Relaxed structures from a DFT study of an O vacancy near the interface of amorphous HfO2 on amorphous In2O3

They can include metastable forms and reference structures, such as a clean host or a free molecule. Learned potentials proposed many of the starting structures, and made any amorphous part.

A periodic cell (Hf40In52O157, charge +2), relaxed in HSE06:
249
Lattice="11 0 0 0 11 0 0 0 26.2338" pbc="T T T"
O 10.894 9.519 0.051
Hf 7.724 8.194 0.241
Hf 5.492 5.572 0.289
O 9.517 7.211 0.315
O 5.83 9.526 0.267
O 10.992 4.557 0.37
In 9.843 0.268 0.611
O 1.076 0.851 0.592
O 3.817 6.537 0.582
O 7.745 0.897 0.726
In 1.753 5.711 0.651
O 2.71 3.7 1.007
O 2.795 9.684 1.165
In 5.749 0.398 1.384
In 0.755 2.917 1.417
In 4.359 8.357 1.453
O 3.79 1.304 1.601
O 6.46 7.283 1.666
O 8.678 9.393 1.696
O 9.922 1.982 1.906
In 10.709 8.371 1.947
In 7.961 2.88 1.987
O 5.545 4.72 2.084
O 1.438 7.216 2.178
In 2.145 0.172 2.479
O 6.115 2.106 2.597
In 4.204 3.141 2.645
O 0.922 4.703 2.875
O 0.289 10.132 3.13
O 8.203 4.71 3.159
O 5.717 10.239 3.227
O 1.342 1.945 3.317
In 6.423 6.074 3.434
In 7.564 9.233 3.385
O 4.289 7.582 3.458
In 10.155 5.412 3.645
In 2.409 6.495 3.826
O 9.916 7.484 3.756
In 10.295 1.478 3.954
O 8.267 1.98 4.026
O 3.437 4.591 4.129
In 6.364 1.002 4.502
O 2.768 10.538 4.518
O 4.321 2.108 4.578
In 1.557 3.617 4.628
O 7.133 7.66 4.583
O 10.392 3.47 4.846
In 4.328 9.098 4.934
O 7.974 10.457 4.979
In 0.891 9.584 5.082
In 8.141 3.742 5.215
O 6.287 5.164 5.375
O 2.326 8.019 5.397
O 1.175 5.591 5.535
O 10.822 0.455 5.679
In 4.729 3.812 5.748
O 9.156 5.519 5.71
In 8.912 7.542 5.729
In 3.278 0.939 6.068
O 6.668 2.547 6.067
O 5.233 10.882 6.092
O 1.879 2.566 6.405
O 10.405 8.849 6.482
In 9.145 10.608 6.629
O 4.804 8.187 6.802
In 10.681 4.748 6.934
In 2.419 6.601 7.012
In 5.919 6.428 7.094
O 4.09 5.306 7.156
O 4.274 2.478 7.412
O 7.554 7.842 7.413
In 0.466 1.475 7.548
O 9.858 2.867 7.514
O 2.011 10.905 7.513
In 6.059 1.457 7.692
In 6.008 9.49 7.886
O 7.592 10.97 7.976
O 1.47 4.864 8.135
O 10.146 6.356 8.249
O 7.564 4.806 8.412
In 2.923 3.531 8.527
O 10.289 10.906 8.455
In 0.332 9.031 8.625
O 1.711 7.524 8.695
O 4.74 0.044 8.802
In 8.325 6.786 9.114
In 8.725 3.211 9.227
O 5.921 6.624 9.312
O 1.562 2.067 9.416
In 2.699 0.205 9.504
O 6.647 2.298 9.511
In 0.609 5.876 9.737
In 6.058 4.457 9.811
O 9.561 8.634 9.763
In 8.728 10.637 9.947
O 6.615 9.649 10.048
O 4.095 4.167 10.131
O 10.243 4.293 10.119
O 1.506 9.757 10.368
In 5.679 0.597 10.626
O 9.288 1.667 10.645
In 5.871 7.88 10.965
In 0.294 2.803 11.103
O 3.724 0.77 11.245
O 7.859 6.998 11.226
O 7.383 4.176 11.414
O 1.561 4.625 11.437
O 0.51 7.043 11.489
O 3.925 7.146 11.722
In 9.645 8.127 11.842
In 2.064 8.432 11.825
In 3.506 5.072 11.934
O 8.851 10.102 12.054
O 6.728 0.926 12.316
In 8.161 2.465 12.357
O 1.064 1.695 12.733
O 5.815 8.764 12.815
In 3.167 1.86 12.874
O 10.072 3.67 12.86
In 7.846 5.536 12.902
O 4.43 3.462 12.993
In 0.216 5.434 13.011
O 0.103 8.944 13.315
O 9.478 6.692 13.414
In 7.115 10.193 13.435
O 3.076 8.96 13.525
In 10.192 10.758 13.6
O 9.207 1.538 13.978
O 3.773 5.739 14.009
Hf 4.573 7.672 14.143
O 7.221 3.526 14.161
O 1.407 4.072 14.244
O 6.28 6.055 14.152
Hf 0.112 2.612 14.55
O 3.736 0.853 14.557
O 8.753 9.392 14.722
Hf 5.255 4.183 14.75
O 0.685 6.443 14.842
In 2.265 10.345 14.82
O 0.524 0.519 15.072
O 6.908 0.366 15.193
Hf 10.418 7.981 15.206
O 5.95 8.353 15.383
Hf 2.348 5.495 15.543
Hf 7.937 2.234 15.634
O 9.657 3.599 15.671
O 1.122 8.894 15.778
O 3.523 3.797 15.882
O 3.335 7.246 16.025
O 8.984 6.489 16.105
O 5.878 2.62 16.213
Hf 4.883 0.608 16.289
Hf 6.981 6.935 16.317
O 3.663 9.95 16.413
O 0.941 2.455 16.534
O 5.711 5.338 16.517
O 9.213 0.845 16.594
Hf 8.122 10.128 16.613
O 9.872 9.041 16.985
Hf 9.306 4.784 17.261
Hf 2.401 8.563 17.312
O 1.816 5.085 17.419
Hf 0.137 0.856 17.451
O 7.994 3.258 17.483
O 7.313 8.445 17.549
O 6.306 10.874 17.539
O 3.644 1.261 17.698
Hf 2.568 3.126 17.672
Hf 6.212 4.065 17.966
O 0.775 7.456 18.113
O 1.317 10.328 18.058
O 7.553 5.692 18.194
O 4.378 3.581 18.528
O 10.588 4.508 18.719
O 8.532 10.256 18.823
O 1.469 1.703 18.936
O 10.057 1.588 19.034
Hf 10.233 8.649 18.99
Hf 6.544 9.69 19.142
O 3.182 9.023 19.201
Hf 2.897 0.14 19.4
Hf 1.24 5.845 19.351
O 5.807 7.887 19.5
O 2.111 3.897 19.648
O 3.175 6.259 19.638
O 9.02 7.324 19.821
O 4.941 10.734 19.917
Hf 0.205 2.985 20.125
O 6.147 4.499 20.06
Hf 7.14 6.441 20.22
Hf 8.939 0.589 20.437
O 10.533 10.026 20.409
Hf 4.092 3.717 20.517
O 7.208 1.817 20.606
O 0.452 7.56 20.601
Hf 4.014 7.684 20.579
O 3.676 1.735 20.758
O 7.19 10.268 21.049
O 0.276 4.983 21.143
O 1.989 10.754 21.234
O 9.584 2.499 21.329
O 8.44 5.182 21.272
Hf 5.616 0.813 21.518
O 5.479 6.639 21.564
Hf 7.45 3.522 21.822
Hf 0.876 9.156 21.847
Hf 9.886 6.598 21.856
O 1.096 2.517 21.968
O 3.204 4.736 21.985
O 7.821 7.605 22.005
O 5.375 2.895 22.123
O 2.764 8.076 22.109
O 9.265 0.173 22.398
O 10.013 8.564 22.692
O 4.272 10.985 22.747
Hf 2.49 1.117 22.818
Hf 8.032 9.589 22.905
Hf 1.317 4.497 22.99
O 6.48 4.794 23.22
O 0.644 6.503 23.176
Hf 10.239 1.805 23.264
Hf 6.51 6.813 23.408
O 6.788 0.325 23.537
O 8.213 2.787 23.496
Hf 4.444 4.418 23.619
O 6.156 8.848 23.634
O 0.816 0.586 23.738
O 3.019 2.84 23.828
O 9.217 6.3 23.918
O 1.159 9.034 23.911
O 10.759 3.68 23.959
O 4.599 6.435 24.078
Hf 2.627 7.319 24.081
O 2.501 5.245 24.471
Hf 5.033 10.331 24.543
Hf 10.464 7.893 24.735
O 8.576 9.041 24.824
O 3.132 0.459 24.88
O 9.394 1.156 25.017
O 3.529 8.942 24.95
Hf 7.454 1.773 25.084
In 9.423 4.72 25.284
O 4.966 3.922 25.527
O 6.895 6.603 25.46
O 5.493 1.164 25.581
O 1.252 7.324 25.643
Hf 1.812 10.117 25.616
In 3.558 2.266 25.882
O 7.893 3.59 26.176

A periodic cell (Hf40In52O157, charge +2), relaxed in HSE06:
249
Lattice="11 0 0 0 11 0 0 0 26.2338" pbc="T T T"
O 10.897 9.515 0.052
Hf 7.723 8.19 0.248
Hf 5.48 5.581 0.304
O 9.518 7.211 0.322
O 5.83 9.52 0.264
O 10.999 4.557 0.374
In 9.85 0.266 0.618
O 1.075 0.853 0.591
O 3.81 6.551 0.598
O 7.751 0.889 0.728
In 1.748 5.723 0.678
O 2.712 3.707 1.014
O 2.799 9.691 1.158
In 5.751 0.398 1.384
In 0.759 2.919 1.418
In 4.358 8.367 1.486
O 3.79 1.308 1.602
O 6.456 7.285 1.681
O 8.671 9.386 1.705
O 9.919 1.989 1.905
In 7.957 2.881 2
In 10.698 8.374 1.957
O 5.539 4.723 2.094
O 1.442 7.241 2.188
In 2.141 0.173 2.48
O 6.111 2.104 2.6
In 4.2 3.14 2.657
O 0.922 4.732 2.884
O 0.27 10.149 3.127
O 8.193 4.707 3.172
O 5.708 10.235 3.212
O 1.343 1.956 3.313
In 7.545 9.221 3.391
In 6.421 6.061 3.454
O 4.277 7.585 3.486
In 10.139 5.414 3.658
In 2.392 6.498 3.843
O 9.913 7.49 3.775
In 10.291 1.485 3.949
O 8.259 1.98 4.037
O 3.437 4.588 4.145
In 6.347 0.99 4.51
O 2.742 10.539 4.519
O 4.322 2.096 4.588
In 1.548 3.63 4.632
O 7.124 7.651 4.596
O 10.387 3.476 4.839
In 4.298 9.086 4.978
O 7.935 10.455 4.986
In 0.862 9.595 5.083
In 8.141 3.724 5.25
O 6.285 5.14 5.398
O 2.307 8.035 5.411
O 1.185 5.602 5.557
O 10.787 0.465 5.68
O 9.15 5.517 5.718
In 4.721 3.794 5.768
In 8.893 7.539 5.756
In 3.252 0.937 6.071
O 6.662 2.51 6.093
O 5.189 10.842 6.101
O 1.867 2.576 6.398
O 10.373 8.868 6.487
In 9.102 10.621 6.634
O 4.764 8.123 6.847
In 10.681 4.781 6.954
In 2.446 6.63 7.033
In 5.933 6.379 7.146
O 4.087 5.278 7.198
O 4.251 2.458 7.433
O 7.53 7.828 7.435
In 0.436 1.508 7.534
O 9.832 2.904 7.516
O 1.967 10.926 7.514
In 6.031 1.429 7.718
In 5.959 9.433 7.946
O 7.541 10.921 8.007
O 1.469 4.897 8.153
O 10.102 6.364 8.273
O 7.526 4.781 8.41
O 10.238 10.951 8.446
In 2.938 3.575 8.55
In 0.302 9.083 8.611
O 1.671 7.568 8.678
O 4.693 0.014 8.817
In 8.711 3.226 9.25
In 8.294 6.798 9.172
O 1.528 2.123 9.402
O 5.987 6.612 9.38
In 2.657 0.271 9.502
O 6.626 2.255 9.545
In 0.602 5.924 9.737
O 9.536 8.662 9.767
In 6.055 4.432 9.854
In 8.691 10.644 9.951
O 10.241 4.323 10.126
O 6.549 9.598 10.104
O 4.093 4.166 10.18
O 1.449 9.835 10.34
In 5.612 0.552 10.64
O 9.274 1.681 10.667
In 0.288 2.861 11.095
In 5.84 7.837 11.075
O 3.671 0.892 11.24
O 7.897 6.978 11.315
O 3.785 7.19 11.349
O 7.424 4.146 11.411
O 1.59 4.678 11.462
O 0.512 7.101 11.467
In 2.107 8.467 11.707
In 3.536 5.224 11.944
In 9.665 8.166 11.859
O 8.809 10.111 12.057
O 6.653 0.832 12.331
In 8.054 2.374 12.339
O 1.052 1.826 12.733
In 3.166 2.029 12.866
O 9.986 3.891 12.935
In 8.127 5.413 12.924
O 5.704 8.696 12.943
O 4.414 3.647 13.036
In 0.322 5.525 13.023
O 0.129 9.028 13.315
O 3.032 9.05 13.437
In 7.096 10.093 13.429
O 9.595 6.791 13.482
In 10.137 10.776 13.625
O 9.239 1.589 13.932
O 7.147 3.283 14.111
O 3.989 6.025 14.085
O 1.459 4.112 14.265
O 6.763 5.829 14.421
O 3.679 0.956 14.534
Hf 0.105 2.684 14.542
Hf 4.425 8.059 14.587
O 8.779 9.372 14.708
In 2.198 10.437 14.704
Hf 5.397 4.234 14.772
O 0.858 6.533 14.812
O 0.493 0.585 15.061
O 6.914 0.326 15.164
Hf 10.483 7.988 15.194
Hf 2.462 5.5 15.544
O 6.177 8.349 15.458
Hf 7.951 2.178 15.647
O 9.628 3.576 15.681
O 1.175 8.959 15.753
O 3.589 3.817 15.875
O 3.839 9.752 16
Hf 4.909 0.605 16.196
O 5.899 2.589 16.239
O 9.158 6.464 16.21
O 3.362 7.224 16.244
Hf 7.112 6.822 16.334
O 0.932 2.483 16.531
O 9.202 0.781 16.573
O 5.703 5.333 16.609
Hf 8.097 10.045 16.585
O 9.932 9.087 16.971
Hf 9.344 4.728 17.305
Hf 2.347 8.602 17.344
Hf 0.141 0.855 17.412
O 1.834 5.066 17.393
O 8.004 3.204 17.505
O 6.257 10.768 17.486
O 3.621 1.132 17.596
Hf 2.593 3.121 17.643
O 7.452 8.368 17.623
Hf 6.228 4.01 17.991
O 1.408 10.387 17.992
O 0.801 7.48 18.105
O 7.611 5.628 18.215
O 4.411 3.42 18.546
O 10.637 4.482 18.743
O 8.525 10.267 18.816
O 1.508 1.713 18.918
O 10.089 1.574 19.02
Hf 10.172 8.62 18.971
Hf 6.56 9.669 19.13
O 3.226 9.059 19.172
Hf 1.265 5.834 19.349
Hf 2.929 0.16 19.416
O 5.817 7.872 19.496
O 2.148 3.902 19.631
O 3.187 6.272 19.628
O 9.025 7.281 19.854
O 4.973 10.749 19.916
Hf 0.245 2.962 20.128
O 6.127 4.497 20.064
Hf 7.138 6.426 20.229
Hf 8.956 0.584 20.425
O 10.543 9.995 20.361
Hf 4.106 3.685 20.525
O 7.227 1.81 20.607
O 0.454 7.531 20.583
Hf 4.029 7.687 20.574
O 3.672 1.715 20.787
O 7.206 10.253 21.048
O 0.305 4.962 21.144
O 1.98 10.739 21.231
O 9.614 2.475 21.322
O 8.444 5.157 21.273
Hf 5.649 0.789 21.539
O 5.474 6.645 21.569
Hf 7.456 3.507 21.834
Hf 0.875 9.131 21.828
Hf 9.895 6.571 21.855
O 1.121 2.501 21.972
O 3.217 4.72 21.983
O 7.82 7.583 22.011
O 5.39 2.872 22.13
O 2.763 8.069 22.095
O 9.294 0.147 22.383
O 10.015 8.542 22.677
O 4.279 10.96 22.744
Hf 2.507 1.1 22.823
Hf 8.043 9.574 22.898
Hf 1.331 4.481 22.992
O 6.48 4.789 23.216
O 0.656 6.491 23.169
Hf 10.254 1.785 23.265
Hf 6.507 6.808 23.42
O 6.796 0.319 23.522
O 8.23 2.776 23.497
Hf 4.446 4.413 23.627
O 6.163 8.843 23.633
O 0.833 0.581 23.758
O 3.03 2.831 23.832
O 9.229 6.284 23.923
O 1.152 9.024 23.901
O 10.771 3.662 23.96
O 4.599 6.433 24.084
Hf 2.622 7.311 24.077
O 2.512 5.238 24.466
Hf 5.036 10.318 24.55
Hf 10.464 7.885 24.737
O 8.578 9.026 24.82
O 3.146 0.456 24.884
O 3.523 8.94 24.938
O 9.397 1.131 25.01
Hf 7.464 1.765 25.09
In 9.434 4.704 25.284
O 4.969 3.926 25.538
O 6.893 6.597 25.47
O 5.504 1.159 25.577
O 1.251 7.313 25.639
Hf 1.81 10.119 25.606
In 3.564 2.267 25.889
O 7.907 3.572 26.176

A periodic cell (Hf40In52O157), relaxed in HSE06:
249
Lattice="11 0 0 0 11 0 0 0 26.2338" pbc="T T T"
O 10.876 9.489 0.019
Hf 7.711 8.124 0.247
Hf 5.508 5.54 0.322
O 9.512 7.166 0.295
O 5.796 9.47 0.265
O 10.986 4.535 0.401
O 3.818 6.492 0.526
In 9.836 0.228 0.635
O 1.051 0.843 0.559
O 7.742 0.831 0.726
In 1.756 5.691 0.657
O 2.707 3.675 0.978
O 2.758 9.708 1.1
In 5.734 0.353 1.39
In 0.762 2.886 1.401
In 4.261 8.322 1.419
O 3.787 1.291 1.596
O 6.443 7.171 1.617
O 8.633 9.315 1.706
O 9.901 1.96 1.903
In 10.701 8.34 1.926
In 7.95 2.867 2.019
O 5.556 4.632 2.08
O 1.481 7.263 2.102
In 2.116 0.159 2.456
O 6.123 2.04 2.609
In 4.208 3.084 2.691
O 1.013 4.77 2.881
O 8.293 4.758 2.888
O 0.2 10.183 3.067
O 5.631 10.223 3.234
O 1.351 1.957 3.277
In 6.571 5.909 3.405
O 4.184 7.593 3.391
In 7.459 9.219 3.378
In 10.145 5.331 3.584
In 2.349 6.477 3.809
O 10.059 7.439 3.765
In 10.282 1.463 3.938
O 8.25 2.062 4.098
O 3.498 4.509 4.158
O 7.184 7.554 4.465
O 2.652 10.577 4.51
In 6.343 0.989 4.554
O 4.367 2.005 4.65
In 1.594 3.61 4.632
O 10.454 3.449 4.775
In 4.185 9.072 4.88
In 0.764 9.59 5.032
O 7.876 10.482 4.951
O 2.212 8.064 5.323
O 6.404 4.979 5.365
In 8.285 3.568 5.56
O 9.199 5.476 5.628
O 1.322 5.586 5.573
O 10.687 0.473 5.702
In 8.96 7.509 5.651
In 4.777 3.71 5.819
In 3.191 0.882 6.133
O 6.68 2.375 6.25
O 5.057 10.688 6.205
O 1.834 2.549 6.412
O 10.345 8.898 6.481
O 4.607 7.903 6.654
In 8.982 10.545 6.674
In 10.772 4.936 6.917
In 6.018 6.324 7.049
In 2.614 6.736 7.013
O 4.168 5.196 7.235
O 7.552 7.838 7.173
O 9.686 3.106 7.426
In 0.34 1.572 7.523
O 4.199 2.349 7.514
O 1.873 10.921 7.642
In 5.967 1.291 7.857
In 5.711 9.301 7.88
O 7.405 10.724 8.09
O 1.494 4.997 8.17
O 9.999 6.394 8.252
O 10.126 0.085 8.436
In 2.932 3.629 8.545
O 7.296 5.1 8.571
O 1.651 7.674 8.597
In 0.395 9.302 8.589
In 8.222 7.14 9.092
O 4.7 10.91 9.073
O 5.993 7.652 9.174
In 8.731 3.502 9.268
O 1.466 2.197 9.383
In 2.667 0.386 9.615
O 6.607 2.322 9.59
In 0.564 6.091 9.663
O 9.55 8.787 9.738
In 6 4.317 9.989
In 8.627 10.807 9.991
O 4.037 4.398 10.16
O 10.284 4.476 10.19
O 1.44 9.938 10.45
O 9.277 1.879 10.643
In 5.573 0.845 10.901
O 6.724 10.085 10.867
In 0.303 2.909 11.092
In 5.796 8.191 11.17
O 3.602 1.24 11.331
O 7.793 7.23 11.293
O 3.832 7.326 11.388
O 7.457 4.342 11.475
O 0.538 7.144 11.458
O 1.638 4.662 11.555
In 9.71 8.265 11.815
In 2.116 8.53 11.792
In 3.55 5.353 11.991
O 9.057 10.289 12.058
In 8.241 2.631 12.435
O 6.721 1.222 12.546
O 0.929 1.636 12.73
O 10.156 3.746 12.925
In 7.846 5.808 12.892
In 0.265 5.507 12.957
In 3.034 2.273 13.06
O 4.498 3.747 13.052
O 5.842 8.77 13.197
In 10.527 0.02 13.29
O 0.18 9.055 13.313
In 7.248 10.314 13.267
O 9.572 6.816 13.396
O 3.114 9.066 13.512
O 9.268 1.579 14.006
O 3.948 6.078 14.115
O 7.254 3.564 14.235
O 1.612 3.928 14.216
O 6.6 6.098 14.483
O 3.66 1.032 14.59
Hf 0.115 2.662 14.607
Hf 4.539 8.09 14.684
O 8.729 9.284 14.705
Hf 5.403 4.323 14.812
O 0.782 6.433 14.765
In 2.264 10.435 14.788
O 0.528 0.555 15.111
Hf 10.473 8.073 15.126
O 6.924 0.37 15.175
Hf 2.435 5.518 15.529
Hf 7.96 2.215 15.631
O 9.697 3.627 15.69
O 1.23 8.859 15.717
O 6.149 8.421 15.84
O 3.615 3.87 15.906
O 3.874 9.764 16.034
Hf 4.941 0.618 16.192
O 5.914 2.609 16.25
O 9.196 6.513 16.22
O 3.357 7.194 16.3
Hf 7.156 6.865 16.444
Hf 8.111 10.085 16.506
O 9.174 0.839 16.593
O 0.923 2.449 16.586
O 5.745 5.354 16.664
O 10.064 9.352 16.912
Hf 9.385 4.752 17.3
Hf 0.123 0.773 17.398
O 1.776 5.057 17.372
Hf 2.296 8.534 17.379
O 8.043 3.234 17.493
O 6.263 10.717 17.481
O 3.683 1.165 17.622
Hf 2.59 3.122 17.646
O 7.827 8.369 17.743
O 1.534 10.411 17.89
Hf 6.253 3.997 17.999
O 0.688 7.486 18.115
O 7.641 5.63 18.242
O 4.417 3.447 18.547
O 10.628 4.458 18.769
Hf 9.957 8.612 18.84
O 8.504 10.36 18.816
O 1.526 1.681 18.934
O 10.117 1.538 19.038
Hf 6.586 9.664 19.123
O 3.211 9.05 19.177
Hf 2.946 0.148 19.382
Hf 1.226 5.827 19.363
O 5.849 7.835 19.387
O 2.152 3.893 19.623
O 3.147 6.305 19.565
O 9.04 7.206 19.905
O 4.989 10.706 19.924
Hf 0.26 2.924 20.125
O 6.146 4.457 20.078
Hf 7.146 6.394 20.24
O 10.518 9.897 20.263
Hf 8.969 0.577 20.43
Hf 4.116 3.639 20.524
Hf 4.032 7.684 20.523
O 7.231 1.776 20.605
O 0.482 7.428 20.623
O 3.682 1.681 20.783
O 7.216 10.215 21.052
O 0.304 4.9 21.159
O 1.949 10.722 21.208
O 9.619 2.45 21.333
O 8.45 5.113 21.279
O 5.478 6.657 21.516
Hf 5.662 0.747 21.553
Hf 7.458 3.474 21.834
Hf 9.91 6.517 21.846
Hf 0.858 9.078 21.755
O 1.12 2.454 21.974
O 3.223 4.696 21.957
O 7.812 7.552 22.02
O 5.396 2.827 22.136
O 2.776 8.052 22.052
O 9.338 0.093 22.375
O 10.015 8.498 22.65
O 4.272 10.919 22.733
Hf 2.505 1.058 22.808
Hf 8.053 9.535 22.892
Hf 1.339 4.431 22.994
O 6.463 4.779 23.173
O 0.679 6.443 23.161
Hf 10.252 1.754 23.278
Hf 6.474 6.797 23.401
O 6.793 0.294 23.502
O 8.229 2.737 23.495
Hf 4.441 4.39 23.617
O 6.152 8.827 23.62
O 0.845 0.566 23.8
O 3.024 2.805 23.804
O 1.141 9.001 23.849
O 9.262 6.238 23.918
O 10.781 3.623 23.979
O 4.567 6.426 24.001
Hf 2.604 7.286 24.035
O 2.521 5.203 24.455
Hf 5.024 10.285 24.55
Hf 10.462 7.849 24.713
O 8.561 8.973 24.804
O 3.157 0.444 24.868
O 3.497 8.921 24.912
O 9.39 1.082 25.008
Hf 7.463 1.732 25.099
In 9.431 4.683 25.304
O 6.889 6.543 25.421
O 4.989 3.896 25.509
Hf 1.77 10.128 25.545
O 5.506 1.119 25.576
O 1.24 7.276 25.603
In 3.575 2.251 25.879
O 7.902 3.523 26.153
